Relaxed surfaces of FeTaW6Se16 (Amm2)

Miller indices refer to the conventional cell with roughly a = 13.1 Å, b = 6.6 Å, c = 11.5 Å. A slab's termination, or an adsorbate's site, needn't be the most stable one. Unless it was free, the lattice is the bulk crystal's, which may come from another functional.

A (100) slab (1 Fe, 16 Se, 1 Ta and 6 W atoms, net moment 1 μB), relaxed in r2SCAN+rVV10 with the first 8 atoms held:
24
Lattice="6.6217 0 0 3.3108 5.7462 0 0 0 24.8019" pbc="T T F"
Se 1.655 2.868 10.772
Se 4.967 2.868 10.772
Se 3.311 5.741 10.77
Se 6.622 5.741 10.772
Se 3.311 1.942 14.022
Se 4.938 4.781 14.006
Se 8.305 4.781 14.006
Se 6.622 1.889 14.056
Se 1.656 2.868 7.451
Se 4.966 2.868 7.451
Se 3.311 5.741 7.452
Se 6.622 5.741 7.452
W 3.311 1.91 9.111
W 6.622 1.91 9.11
W 4.966 4.782 9.111
W 8.277 4.782 9.111
W 4.986 2.898 15.678
W 8.258 2.898 15.678
Fe 3.311 5.723 15.682
Ta 6.622 5.712 15.679
Se 3.311 1.943 17.336
Se 6.622 1.892 17.303
Se 4.938 4.781 17.351
Se 8.305 4.781 17.351
